Relaxed structures from a DFT study of an adlayer of CN on Ni-terminated δ-Ni2Si(100) (axes b < a < c)

They can include metastable forms and reference structures, such as a clean host or a free molecule. Learned potentials proposed many of the starting structures, and made any amorphous part.

A slab (CNNi48Si24), relaxed in rev-vdW-DF2 with the first 32 atoms held:
74
Lattice="10.2355 0 0 -0.551 10.2207 0 0 0 22.5" pbc="T T F"
Ni 0.311 1.679 6
Ni 7.85 4.234 6
Ni 5.154 6.789 6
Ni 2.457 9.344 6
Ni 4.737 0.949 6.646
Ni 2.041 3.504 6.646
Ni 9.58 6.059 6.646
Ni 6.883 8.614 6.646
Si 9.008 0.055 6.872
Si 6.311 2.61 6.872
Si 3.615 5.165 6.872
Si 0.918 7.72 6.872
Si 2.542 1.332 7.232
Si -0.155 3.887 7.232
Si 7.384 6.443 7.232
Si 4.687 8.998 7.232
Ni 8.507 2.226 7.459
Ni 5.81 4.782 7.459
Ni 3.114 7.337 7.459
Ni 0.417 9.892 7.459
Ni 6.777 0.401 8.104
Ni 4.081 2.956 8.104
Ni 1.384 5.511 8.104
Ni 8.923 8.067 8.104
Ni 0.762 2.154 8.508
Ni 8.3 4.709 8.508
Ni 5.604 7.264 8.508
Ni 2.907 9.819 8.508
Ni 9.268 0.329 9.154
Ni 6.571 2.884 9.154
Ni 3.874 5.439 9.154
Ni 1.178 7.994 9.154
Si 4.997 1.221 9.348
Si 2.308 3.77 9.342
Si 9.831 6.327 9.272
Si 7.135 8.893 9.348
Si 8.729 2.464 9.793
Si 6.035 5.016 9.793
Si 3.342 7.574 9.776
Si 0.642 10.134 9.778
Ni 2.777 1.578 9.931
Ni 0.084 4.133 9.895
Ni 7.614 6.691 9.907
Ni 4.921 9.242 9.938
Ni 7.194 0.84 10.54
Ni 4.496 3.398 10.543
Ni 1.825 5.916 10.573
Ni 9.309 8.527 10.556
Ni 0.355 1.72 11.033
Ni 5.194 6.834 11.037
Ni 2.502 9.396 11.047
Ni 7.881 4.27 11.082
Ni 9.569 6.03 11.469
Ni 4.727 0.934 11.58
Ni 2.007 3.493 11.584
Ni 6.883 8.575 11.591
Si 0.892 7.703 11.942
Ni 8.484 2.172 12.225
Si -0.177 3.84 12.193
Ni 5.76 4.759 12.23
Si 7.354 6.415 12.221
Ni 3.104 7.311 12.208
Ni 0.388 9.886 12.221
Si 2.534 1.325 12.261
Si 6.25 2.545 12.289
Si 3.514 5.084 12.277
Si 4.687 8.986 12.266
Si 8.382 10.172 12.278
Ni 6.742 0.361 12.911
Ni 4.043 2.919 12.909
Ni 1.269 5.5 12.994
Ni 8.944 7.928 12.969
C 9.815 6.882 14.211
N 0.334 6.052 14.621

A slab (C2N2Ni48Si24), relaxed in rev-vdW-DF2 with the first 32 atoms held:
76
Lattice="10.2355 0 0 -0.551 10.2207 0 0 0 22.5" pbc="T T F"
Ni 0.311 1.679 6
Ni 7.85 4.234 6
Ni 5.154 6.789 6
Ni 2.457 9.344 6
Ni 4.737 0.949 6.646
Ni 2.041 3.504 6.646
Ni 9.58 6.059 6.646
Ni 6.883 8.614 6.646
Si 9.008 0.055 6.872
Si 6.311 2.61 6.872
Si 3.615 5.165 6.872
Si 0.918 7.72 6.872
Si 2.542 1.332 7.232
Si -0.155 3.887 7.232
Si 7.384 6.443 7.232
Si 4.687 8.998 7.232
Ni 8.507 2.226 7.459
Ni 5.81 4.782 7.459
Ni 3.114 7.337 7.459
Ni 0.417 9.892 7.459
Ni 6.777 0.401 8.104
Ni 4.081 2.956 8.104
Ni 1.384 5.511 8.104
Ni 8.923 8.067 8.104
Ni 0.762 2.154 8.508
Ni 8.3 4.709 8.508
Ni 5.604 7.264 8.508
Ni 2.907 9.819 8.508
Ni 9.268 0.329 9.154
Ni 6.571 2.884 9.154
Ni 3.874 5.439 9.154
Ni 1.178 7.994 9.154
Si 4.988 1.214 9.277
Si 2.3 3.775 9.34
Si 9.831 6.325 9.277
Si 7.142 8.885 9.34
Si 8.733 2.465 9.779
Si 6.037 5.021 9.781
Si 3.34 7.575 9.779
Si 0.643 10.132 9.781
Ni 2.773 1.58 9.912
Ni 0.084 4.131 9.906
Ni 7.616 6.69 9.912
Ni 4.927 9.241 9.906
Ni 7.217 0.809 10.573
Ni 4.469 3.417 10.558
Ni 1.824 5.919 10.573
Ni 9.312 8.527 10.558
Ni 0.354 1.724 11.028
Ni 5.197 6.834 11.028
Ni 7.894 4.287 11.084
Ni 2.501 9.397 11.084
Ni 4.74 0.93 11.476
Ni 9.583 6.041 11.476
Ni 2.034 3.483 11.592
Ni 6.876 8.593 11.592
Si 6.288 2.599 11.962
Si 0.896 7.71 11.962
Si 2.519 1.323 12.228
Ni 8.497 2.182 12.222
Si -0.154 3.843 12.206
Ni 5.766 4.781 12.239
Si 7.361 6.433 12.228
Ni 3.104 7.293 12.222
Si 4.688 8.953 12.205
Ni 0.373 9.891 12.239
Si 3.519 5.065 12.267
Si 8.362 10.175 12.267
Ni 6.674 0.383 13.001
Ni 4.098 2.831 12.976
Ni 1.28 5.494 13.001
Ni 8.94 7.941 12.976
C 4.972 1.774 14.205
C 9.814 6.883 14.206
N 5.726 0.942 14.612
N 0.332 6.051 14.613

A slab (C2N2Ni48Si24), relaxed in rev-vdW-DF2 with the first 32 atoms held:
76
Lattice="10.2355 0 0 -0.551 10.2207 0 0 0 22.5" pbc="T T F"
Ni 0.311 1.679 6
Ni 7.85 4.234 6
Ni 5.154 6.789 6
Ni 2.457 9.344 6
Ni 4.737 0.949 6.646
Ni 2.041 3.504 6.646
Ni 9.58 6.059 6.646
Ni 6.883 8.614 6.646
Si 9.008 0.055 6.872
Si 6.311 2.61 6.872
Si 3.615 5.165 6.872
Si 0.918 7.72 6.872
Si 2.542 1.332 7.232
Si -0.155 3.887 7.232
Si 7.384 6.443 7.232
Si 4.687 8.998 7.232
Ni 8.507 2.226 7.459
Ni 5.81 4.782 7.459
Ni 3.114 7.337 7.459
Ni 0.417 9.892 7.459
Ni 6.777 0.401 8.104
Ni 4.081 2.956 8.104
Ni 1.384 5.511 8.104
Ni 8.923 8.067 8.104
Ni 0.762 2.154 8.508
Ni 8.3 4.709 8.508
Ni 5.604 7.264 8.508
Ni 2.907 9.819 8.508
Ni 9.268 0.329 9.154
Ni 6.571 2.884 9.154
Ni 3.874 5.439 9.154
Ni 1.178 7.994 9.154
Si 4.986 1.216 9.277
Si 2.298 3.775 9.347
Si 9.833 6.322 9.276
Si 7.141 8.887 9.332
Si 8.733 2.465 9.779
Si 6.037 5.021 9.781
Si 3.341 7.577 9.781
Si 0.642 10.131 9.779
Ni 2.769 1.581 9.919
Ni 0.081 4.128 9.919
Ni 7.618 6.694 9.9
Ni 4.926 9.245 9.9
Ni 7.218 0.809 10.577
Ni 4.47 3.415 10.554
Ni 1.821 5.925 10.554
Ni 9.306 8.528 10.577
Ni 0.352 1.722 11.032
Ni 5.199 6.837 11.024
Ni 7.897 4.285 11.085
Ni 2.506 9.394 11.085
Ni 4.738 0.934 11.476
Ni 9.565 6.059 11.476
Ni 2.028 3.491 11.6
Ni 6.869 8.6 11.585
Si 6.288 2.6 11.961
Si 0.91 7.697 11.961
Si 2.515 1.327 12.233
Ni 8.499 2.188 12.228
Si -0.159 3.861 12.233
Ni 5.762 4.779 12.233
Si 7.345 6.437 12.201
Ni 3.114 7.288 12.233
Si 4.684 8.958 12.201
Ni 0.379 9.882 12.228
Si 3.519 5.064 12.271
Si 8.365 10.178 12.258
Ni 6.677 0.383 13.002
Ni 4.098 2.83 12.977
Ni 1.257 5.522 12.977
Ni 8.911 7.966 13.003
C 4.975 1.776 14.204
C 0.157 6.341 14.205
N 5.733 0.947 14.611
N 9.524 7.053 14.612

A slab (C2N2Ni48Si24), relaxed in rev-vdW-DF2 with the first 32 atoms held:
76
Lattice="10.2355 0 0 -0.551 10.2207 0 0 0 22.5" pbc="T T F"
Ni 0.311 1.679 6
Ni 7.85 4.234 6
Ni 5.154 6.789 6
Ni 2.457 9.344 6
Ni 4.737 0.949 6.646
Ni 2.041 3.504 6.646
Ni 9.58 6.059 6.646
Ni 6.883 8.614 6.646
Si 9.008 0.055 6.872
Si 6.311 2.61 6.872
Si 3.615 5.165 6.872
Si 0.918 7.72 6.872
Si 2.542 1.332 7.232
Si -0.155 3.887 7.232
Si 7.384 6.443 7.232
Si 4.687 8.998 7.232
Ni 8.507 2.226 7.459
Ni 5.81 4.782 7.459
Ni 3.114 7.337 7.459
Ni 0.417 9.892 7.459
Ni 6.777 0.401 8.104
Ni 4.081 2.956 8.104
Ni 1.384 5.511 8.104
Ni 8.923 8.067 8.104
Ni 0.762 2.154 8.508
Ni 8.3 4.709 8.508
Ni 5.604 7.264 8.508
Ni 2.907 9.819 8.508
Ni 9.268 0.329 9.154
Ni 6.571 2.884 9.154
Ni 3.874 5.439 9.154
Ni 1.178 7.994 9.154
Si 4.99 1.224 9.334
Si 2.302 3.771 9.334
Si 9.839 6.326 9.308
Si 7.136 8.888 9.307
Si 8.729 2.469 9.775
Si 6.037 5.02 9.794
Si 3.344 7.572 9.775
Si 0.647 10.135 9.763
Ni 2.775 1.579 9.933
Ni 0.077 4.14 9.912
Ni 7.621 6.692 9.886
Ni 4.927 9.243 9.912
Ni 4.502 3.4 10.543
Ni 7.172 0.855 10.575
Ni 1.817 5.93 10.575
Ni 9.334 8.501 10.58
Ni 0.356 1.73 11.035
Ni 2.505 9.392 11.035
Ni 7.896 4.282 11.069
Ni 5.199 6.837 11.068
Ni 9.561 6.066 11.538
Ni 6.89 8.596 11.536
Ni 4.732 0.932 11.571
Ni 2.025 3.498 11.57
Si 8.992 0.036 11.957
Si 0.901 7.704 11.955
Ni 8.479 2.213 12.227
Si -0.15 3.847 12.205
Ni 5.774 4.743 12.249
Si 7.337 6.394 12.168
Ni 3.102 7.309 12.227
Si 4.647 9 12.205
Ni 0.411 9.886 12.211
Si 2.543 1.334 12.263
Si 6.235 2.527 12.261
Si 3.536 5.084 12.26
Ni 4.045 2.919 12.916
Ni 6.731 0.336 13.003
Ni 1.322 5.461 13.003
Ni 8.82 7.96 13.093
C 9.857 6.822 14.135
C 7.63 8.936 14.137
N 0.382 6.038 14.615
N 6.805 9.65 14.618

A slab (C3N3Ni48Si24), relaxed in rev-vdW-DF2 with the first 32 atoms held:
78
Lattice="10.2355 0 0 -0.551 10.2207 0 0 0 22.5" pbc="T T F"
Ni 0.311 1.679 6
Ni 7.85 4.234 6
Ni 5.154 6.789 6
Ni 2.457 9.344 6
Ni 4.737 0.949 6.646
Ni 2.041 3.504 6.646
Ni 9.58 6.059 6.646
Ni 6.883 8.614 6.646
Si 9.008 0.055 6.872
Si 6.311 2.61 6.872
Si 3.615 5.165 6.872
Si 0.918 7.72 6.872
Si 2.542 1.332 7.232
Si -0.155 3.887 7.232
Si 7.384 6.443 7.232
Si 4.687 8.998 7.232
Ni 8.507 2.226 7.459
Ni 5.81 4.782 7.459
Ni 3.114 7.337 7.459
Ni 0.417 9.892 7.459
Ni 6.777 0.401 8.104
Ni 4.081 2.956 8.104
Ni 1.384 5.511 8.104
Ni 8.923 8.067 8.104
Ni 0.762 2.154 8.508
Ni 8.3 4.709 8.508
Ni 5.604 7.264 8.508
Ni 2.907 9.819 8.508
Ni 9.268 0.329 9.154
Ni 6.571 2.884 9.154
Ni 3.874 5.439 9.154
Ni 1.178 7.994 9.154
Si 4.991 1.219 9.308
Si 2.295 3.77 9.294
Si 9.838 6.332 9.341
Si 7.136 8.883 9.3
Si 8.734 2.471 9.777
Si 6.043 5.024 9.774
Si 3.348 7.58 9.761
Si 0.641 10.136 9.763
Ni 2.773 1.583 9.909
Ni 0.077 4.143 9.9
Ni 7.629 6.689 9.903
Ni 4.926 9.249 9.904
Ni 7.182 0.857 10.573
Ni 4.515 3.384 10.571
Ni 1.799 5.948 10.573
Ni 9.33 8.504 10.607
Ni 2.499 9.394 11.028
Ni 0.361 1.732 11.072
Ni 7.907 4.295 11.061
Ni 5.213 6.847 11.061
Ni 4.73 0.952 11.544
Ni 2.038 3.502 11.516
Ni 6.875 8.62 11.524
Ni 9.585 6.082 11.609
Si 0.921 7.71 11.937
Si 8.981 0.039 11.996
Si 3.6 5.144 11.962
Si 2.56 1.291 12.206
Ni 8.47 2.216 12.244
Si 6.23 2.534 12.2
Si -0.183 3.848 12.176
Ni 5.8 4.754 12.242
Si 7.344 6.429 12.181
Ni 3.109 7.325 12.223
Si 4.637 9.023 12.198
Ni 0.407 9.877 12.234
Ni 6.703 0.362 13.001
Ni 4.029 2.9 13.003
Ni 1.34 5.374 13.065
Ni 8.728 8.059 13.14
C 2.364 4.26 14.141
C 0.131 6.332 14.078
C 7.527 9.03 14.158
N 3.111 3.471 14.632
N 9.586 7.031 14.642
N 6.703 9.723 14.669

A slab (C3N3Ni48Si24), relaxed in rev-vdW-DF2 with the first 32 atoms held:
78
Lattice="10.2355 0 0 -0.551 10.2207 0 0 0 22.5" pbc="T T F"
Ni 0.311 1.679 6
Ni 7.85 4.234 6
Ni 5.154 6.789 6
Ni 2.457 9.344 6
Ni 4.737 0.949 6.646
Ni 2.041 3.504 6.646
Ni 9.58 6.059 6.646
Ni 6.883 8.614 6.646
Si 9.008 0.055 6.872
Si 6.311 2.61 6.872
Si 3.615 5.165 6.872
Si 0.918 7.72 6.872
Si 2.542 1.332 7.232
Si -0.155 3.887 7.232
Si 7.384 6.443 7.232
Si 4.687 8.998 7.232
Ni 8.507 2.226 7.459
Ni 5.81 4.782 7.459
Ni 3.114 7.337 7.459
Ni 0.417 9.892 7.459
Ni 6.777 0.401 8.104
Ni 4.081 2.956 8.104
Ni 1.384 5.511 8.104
Ni 8.923 8.067 8.104
Ni 0.762 2.154 8.508
Ni 8.3 4.709 8.508
Ni 5.604 7.264 8.508
Ni 2.907 9.819 8.508
Ni 9.268 0.329 9.154
Ni 6.571 2.884 9.154
Ni 3.874 5.439 9.154
Ni 1.178 7.994 9.154
Si 4.99 1.22 9.328
Si 2.292 3.767 9.299
Si 9.835 6.329 9.322
Si 7.133 8.88 9.305
Si 8.753 2.479 9.765
Si 6.053 5.034 9.773
Si 3.352 7.592 9.771
Si 0.658 10.152 9.762
Ni 2.779 1.581 9.927
Ni 0.082 4.141 9.911
Ni 7.631 6.699 9.924
Ni 4.926 9.26 9.928
Ni 4.5 3.391 10.537
Ni 7.211 0.901 10.574
Ni 1.793 5.952 10.555
Ni 9.399 8.527 10.575
Ni 7.898 4.218 11.045
Ni 5.22 6.857 11.047
Ni 2.438 9.391 11.049
Ni 0.308 1.67 11.075
Ni 1.99 3.472 11.508
Ni 6.884 8.621 11.542
Ni 4.719 0.931 11.573
Ni 9.553 6.046 11.565
Si 3.599 5.134 11.938
Si 8.976 0.022 11.987
Si 6.248 2.555 12.084
Si 0.866 7.656 12.08
Si 10.024 3.887 12.224
Ni 5.808 4.769 12.204
Ni 3.104 7.326 12.196
Si 2.54 1.291 12.256
Si 7.383 6.451 12.265
Si 4.689 9.002 12.266
Ni 8.493 2.218 12.495
Ni 0.409 9.88 12.498
Ni 3.987 2.963 12.943
Ni 6.752 0.353 13
Ni 1.367 5.447 12.968
Ni 8.878 8.042 12.998
C 7.983 1.607 14.189
C 2.892 3.79 14.166
C -0.17 9.33 14.191
N 2.023 4.524 14.532
N 7.372 0.958 14.977
N 9.448 8.686 14.977

A slab (C3N3Ni48Si24), relaxed in rev-vdW-DF2 with the first 32 atoms held:
78
Lattice="10.2355 0 0 -0.551 10.2207 0 0 0 22.5" pbc="T T F"
Ni 0.311 1.679 6
Ni 7.85 4.234 6
Ni 5.154 6.789 6
Ni 2.457 9.344 6
Ni 4.737 0.949 6.646
Ni 2.041 3.504 6.646
Ni 9.58 6.059 6.646
Ni 6.883 8.614 6.646
Si 9.008 0.055 6.872
Si 6.311 2.61 6.872
Si 3.615 5.165 6.872
Si 0.918 7.72 6.872
Si 2.542 1.332 7.232
Si -0.155 3.887 7.232
Si 7.384 6.443 7.232
Si 4.687 8.998 7.232
Ni 8.507 2.226 7.459
Ni 5.81 4.782 7.459
Ni 3.114 7.337 7.459
Ni 0.417 9.892 7.459
Ni 6.777 0.401 8.104
Ni 4.081 2.956 8.104
Ni 1.384 5.511 8.104
Ni 8.923 8.067 8.104
Ni 0.762 2.154 8.508
Ni 8.3 4.709 8.508
Ni 5.604 7.264 8.508
Ni 2.907 9.819 8.508
Ni 9.268 0.329 9.154
Ni 6.571 2.884 9.154
Ni 3.874 5.439 9.154
Ni 1.178 7.994 9.154
Si 4.988 1.22 9.299
Si 2.294 3.775 9.31
Si 9.836 6.324 9.293
Si 7.141 8.888 9.349
Si 8.73 2.471 9.763
Si 6.037 5.027 9.776
Si 3.348 7.58 9.777
Si 0.648 10.131 9.761
Ni 2.775 1.582 9.908
Ni 0.075 4.134 9.919
Ni 7.616 6.701 9.899
Ni 4.932 9.249 9.899
Ni 1.821 5.943 10.544
Ni 7.181 0.843 10.607
Ni 4.487 3.411 10.568
Ni 9.332 8.503 10.594
Ni 0.352 1.724 11.033
Ni 7.9 4.288 11.067
Ni 5.215 6.854 11.059
Ni 2.505 9.394 11.063
Ni 4.714 0.955 11.52
Ni 2.029 3.514 11.543
Ni 9.56 6.066 11.508
Ni 6.879 8.649 11.624
Si 9.012 0.059 11.93
Si 6.274 2.592 12
Si 0.9 7.672 12.001
Si 2.477 1.36 12.2
Ni 8.491 2.221 12.233
Si -0.142 3.857 12.23
Ni 5.773 4.771 12.239
Si 3.536 5.09 12.196
Si 7.349 6.406 12.17
Ni 3.105 7.302 12.247
Si 4.633 8.985 12.171
Ni 0.41 9.866 12.226
Ni 3.996 2.917 12.998
Ni 1.301 5.479 12.958
Ni 6.564 0.406 13.129
Ni 8.83 7.94 13.094
C 7.582 8.912 14.032
C 5.363 1.376 14.145
C 0.211 6.263 14.197
N 4.538 2.057 14.673
N 9.589 6.94 14.673
N 6.828 9.592 14.655

A slab (C3N3Ni48Si24), relaxed in rev-vdW-DF2 with the first 32 atoms held:
78
Lattice="10.2355 0 0 -0.551 10.2207 0 0 0 22.5" pbc="T T F"
Ni 0.311 1.679 6
Ni 7.85 4.234 6
Ni 5.154 6.789 6
Ni 2.457 9.344 6
Ni 4.737 0.949 6.646
Ni 2.041 3.504 6.646
Ni 9.58 6.059 6.646
Ni 6.883 8.614 6.646
Si 9.008 0.055 6.872
Si 6.311 2.61 6.872
Si 3.615 5.165 6.872
Si 0.918 7.72 6.872
Si 2.542 1.332 7.232
Si -0.155 3.887 7.232
Si 7.384 6.443 7.232
Si 4.687 8.998 7.232
Ni 8.507 2.226 7.459
Ni 5.81 4.782 7.459
Ni 3.114 7.337 7.459
Ni 0.417 9.892 7.459
Ni 6.777 0.401 8.104
Ni 4.081 2.956 8.104
Ni 1.384 5.511 8.104
Ni 8.923 8.067 8.104
Ni 0.762 2.154 8.508
Ni 8.3 4.709 8.508
Ni 5.604 7.264 8.508
Ni 2.907 9.819 8.508
Ni 9.268 0.329 9.154
Ni 6.571 2.884 9.154
Ni 3.874 5.439 9.154
Ni 1.178 7.994 9.154
Si 4.991 1.217 9.316
Si 2.298 3.771 9.316
Si 9.83 6.33 9.306
Si 7.136 8.883 9.312
Si 0.662 10.152 9.743
Si 8.746 2.471 9.774
Si 6.044 5.029 9.763
Si 3.344 7.588 9.772
Ni 2.78 1.586 9.911
Ni 0.088 4.136 9.905
Ni 7.626 6.704 9.922
Ni 4.915 9.25 9.927
Ni 7.189 0.841 10.533
Ni 4.49 3.393 10.599
Ni 1.8 5.944 10.56
Ni 9.397 8.57 10.597
Ni 7.902 4.293 11.034
Ni 5.215 6.846 11.043
Ni 0.364 1.649 11.082
Ni 2.424 9.393 11.08
Ni 4.691 0.95 11.544
Ni 9.559 6.079 11.541
Ni 6.896 8.616 11.55
Ni 2.021 3.488 11.551
Si 6.284 2.57 11.979
Si 3.604 5.146 11.954
Si 8.974 0.007 12.079
Si 0.864 7.682 12.071
Si 2.487 1.293 12.209
Ni 8.493 2.21 12.213
Si -0.211 3.909 12.195
Ni 5.813 4.769 12.209
Ni 3.1 7.328 12.21
Si 4.704 8.964 12.236
Si 7.384 6.459 12.261
Ni 0.406 9.88 12.592
Ni 6.72 0.37 12.936
Ni 1.308 5.5 12.969
Ni 8.88 8.024 13.031
Ni 3.935 2.896 13.125
C 2.724 3.886 14.115
C 5.633 1.16 14.173
C -0.164 9.277 14.272
N 4.772 1.852 14.619
N 1.907 4.615 14.588
N 9.435 8.609 15.024

A slab (C4N4Ni48Si24), relaxed in rev-vdW-DF2 with the first 32 atoms held:
80
Lattice="10.2355 0 0 -0.551 10.2207 0 0 0 22.5" pbc="T T F"
Ni 0.311 1.679 6
Ni 7.85 4.234 6
Ni 5.154 6.789 6
Ni 2.457 9.344 6
Ni 4.737 0.949 6.646
Ni 2.041 3.504 6.646
Ni 9.58 6.059 6.646
Ni 6.883 8.614 6.646
Si 9.008 0.055 6.872
Si 6.311 2.61 6.872
Si 3.615 5.165 6.872
Si 0.918 7.72 6.872
Si 2.542 1.332 7.232
Si -0.155 3.887 7.232
Si 7.384 6.443 7.232
Si 4.687 8.998 7.232
Ni 8.507 2.226 7.459
Ni 5.81 4.782 7.459
Ni 3.114 7.337 7.459
Ni 0.417 9.892 7.459
Ni 6.777 0.401 8.104
Ni 4.081 2.956 8.104
Ni 1.384 5.511 8.104
Ni 8.923 8.067 8.104
Ni 0.762 2.154 8.508
Ni 8.3 4.709 8.508
Ni 5.604 7.264 8.508
Ni 2.907 9.819 8.508
Ni 9.268 0.329 9.154
Ni 6.571 2.884 9.154
Ni 3.874 5.439 9.154
Ni 1.178 7.994 9.154
Si 4.989 1.215 9.316
Si 2.293 3.77 9.316
Si 9.832 6.325 9.316
Si 7.135 8.88 9.315
Si 8.759 2.492 9.771
Si 6.062 5.047 9.771
Si 3.365 7.603 9.771
Si 0.669 10.158 9.771
Ni 2.788 1.592 9.929
Ni 0.091 4.147 9.929
Ni 7.63 6.702 9.929
Ni 4.933 9.257 9.929
Ni 7.225 0.873 10.546
Ni 4.528 3.428 10.546
Ni 1.831 5.983 10.546
Ni 9.37 8.539 10.546
Ni 0.317 1.685 11.048
Ni 7.856 4.24 11.048
Ni 5.159 6.795 11.048
Ni 2.463 9.351 11.048
Ni 4.713 0.923 11.557
Ni 2.015 3.477 11.556
Ni 9.555 6.033 11.557
Ni 6.857 8.587 11.555
Si 8.963 0.008 11.982
Si 6.268 2.564 11.979
Si 3.57 5.119 11.981
Si 0.874 7.674 11.98
Si 2.54 1.33 12.279
Si -0.157 3.885 12.28
Si 7.382 6.44 12.279
Si 4.685 8.996 12.279
Ni 8.505 2.224 12.433
Ni 5.808 4.779 12.433
Ni 3.111 7.335 12.433
Ni 0.415 9.89 12.433
Ni 6.755 0.374 12.964
Ni 4.056 2.932 12.964
Ni 1.361 5.485 12.964
Ni 8.897 8.043 12.964
C 7.962 1.654 14.129
C 5.267 4.209 14.13
C 2.571 6.762 14.13
C -0.125 9.318 14.129
N 7.357 1.016 14.931
N 4.662 3.571 14.931
N 1.966 6.123 14.931
N 9.505 8.68 14.93

A slab (C4N4Ni48Si24), relaxed in rev-vdW-DF2 with the first 32 atoms held:
80
Lattice="10.2355 0 0 -0.551 10.2207 0 0 0 22.5" pbc="T T F"
Ni 0.311 1.679 6
Ni 7.85 4.234 6
Ni 5.154 6.789 6
Ni 2.457 9.344 6
Ni 4.737 0.949 6.646
Ni 2.041 3.504 6.646
Ni 9.58 6.059 6.646
Ni 6.883 8.614 6.646
Si 9.008 0.055 6.872
Si 6.311 2.61 6.872
Si 3.615 5.165 6.872
Si 0.918 7.72 6.872
Si 2.542 1.332 7.232
Si -0.155 3.887 7.232
Si 7.384 6.443 7.232
Si 4.687 8.998 7.232
Ni 8.507 2.226 7.459
Ni 5.81 4.782 7.459
Ni 3.114 7.337 7.459
Ni 0.417 9.892 7.459
Ni 6.777 0.401 8.104
Ni 4.081 2.956 8.104
Ni 1.384 5.511 8.104
Ni 8.923 8.067 8.104
Ni 0.762 2.154 8.508
Ni 8.3 4.709 8.508
Ni 5.604 7.264 8.508
Ni 2.907 9.819 8.508
Ni 9.268 0.329 9.154
Ni 6.571 2.884 9.154
Ni 3.874 5.439 9.154
Ni 1.178 7.994 9.154
Si 4.994 1.217 9.305
Si 9.821 6.332 9.313
Si 7.143 8.873 9.32
Si 2.3 3.779 9.354
Si 8.737 2.471 9.778
Si 6.039 5.016 9.758
Si 3.353 7.58 9.764
Si 0.654 10.149 9.768
Ni 2.785 1.603 9.9
Ni 0.088 4.136 9.9
Ni 7.615 6.681 9.947
Ni 4.927 9.249 9.899
Ni 7.22 0.801 10.569
Ni 4.519 3.408 10.639
Ni 1.765 5.957 10.571
Ni 9.335 8.532 10.556
Ni 7.861 4.305 11.042
Ni 5.238 6.8 11.024
Ni 2.52 9.413 11.043
Ni 0.378 1.756 11.053
Ni 4.75 0.928 11.531
Ni 2.057 3.522 11.634
Ni 9.552 6.059 11.555
Ni 6.9 8.604 11.574
Si 3.593 5.184 11.895
Si 6.299 2.552 11.973
Si 0.908 7.715 11.952
Si 2.536 1.292 12.169
Ni 8.498 2.204 12.213
Si 10.016 3.879 12.179
Ni 3.111 7.338 12.189
Si 4.741 8.925 12.199
Ni 0.411 9.901 12.221
Si 8.402 10.219 12.183
Si 7.388 6.518 12.306
Ni 5.725 4.686 12.387
Ni 6.757 0.328 13.004
Ni 8.976 8.105 12.987
Ni 1.246 5.478 13.066
Ni 4.042 2.703 13.178
C 6.719 5.735 13.873
C 2.218 4.262 14.052
C 0.11 6.47 14.149
C 5.078 1.549 14.177
N 6.046 4.992 14.512
N 2.915 3.486 14.623
N 9.537 7.206 14.626
N 5.844 0.775 14.664

A slab (C4N4Ni48Si24), relaxed in rev-vdW-DF2 with the first 32 atoms held:
80
Lattice="10.2355 0 0 -0.551 10.2207 0 0 0 22.5" pbc="T T F"
Ni 0.311 1.679 6
Ni 7.85 4.234 6
Ni 5.154 6.789 6
Ni 2.457 9.344 6
Ni 4.737 0.949 6.646
Ni 2.041 3.504 6.646
Ni 9.58 6.059 6.646
Ni 6.883 8.614 6.646
Si 9.008 0.055 6.872
Si 6.311 2.61 6.872
Si 3.615 5.165 6.872
Si 0.918 7.72 6.872
Si 2.542 1.332 7.232
Si -0.155 3.887 7.232
Si 7.384 6.443 7.232
Si 4.687 8.998 7.232
Ni 8.507 2.226 7.459
Ni 5.81 4.782 7.459
Ni 3.114 7.337 7.459
Ni 0.417 9.892 7.459
Ni 6.777 0.401 8.104
Ni 4.081 2.956 8.104
Ni 1.384 5.511 8.104
Ni 8.923 8.067 8.104
Ni 0.762 2.154 8.508
Ni 8.3 4.709 8.508
Ni 5.604 7.264 8.508
Ni 2.907 9.819 8.508
Ni 9.268 0.329 9.154
Ni 6.571 2.884 9.154
Ni 3.874 5.439 9.154
Ni 1.178 7.994 9.154
Si 4.995 1.209 9.32
Si 2.297 3.77 9.297
Si 7.125 8.887 9.322
Si 9.838 6.335 9.354
Si 8.742 2.482 9.771
Si 6.041 5.028 9.775
Si 3.346 7.577 9.755
Si 0.65 10.132 9.766
Ni 2.776 1.583 9.904
Ni 0.088 4.156 9.896
Ni 7.628 6.693 9.903
Ni 4.918 9.241 9.944
Ni 7.192 0.865 10.556
Ni 4.524 3.356 10.567
Ni 1.826 5.969 10.607
Ni 9.293 8.514 10.604
Ni 5.173 6.865 11.034
Ni 2.537 9.362 11.023
Ni 0.371 1.739 11.054
Ni 7.915 4.314 11.052
Ni 2.046 3.486 11.52
Ni 4.744 0.95 11.576
Ni 9.578 6.098 11.634
Ni 6.849 8.624 11.567
Si 3.601 5.115 11.943
Si 0.91 7.731 11.875
Si 8.992 0.052 11.983
Si 2.586 1.264 12.206
Ni 8.49 2.237 12.222
Si 6.247 2.565 12.179
Si -0.183 3.848 12.162
Ni 5.798 4.769 12.209
Si 7.319 6.451 12.185
Ni 0.414 9.884 12.2
Si 4.682 9.083 12.302
Ni 3.04 7.246 12.376
Ni 6.81 0.46 12.985
Ni 4.04 2.902 13.006
Ni 1.301 5.311 13.088
Ni 8.721 8.079 13.149
C 4.025 8.294 13.87
C 2.323 4.189 14.149
C 0.089 6.291 14.066
C 7.547 9.084 14.165
N 3.362 7.551 14.517
N 3.094 3.415 14.625
N 9.566 7.026 14.615
N 6.746 9.812 14.668
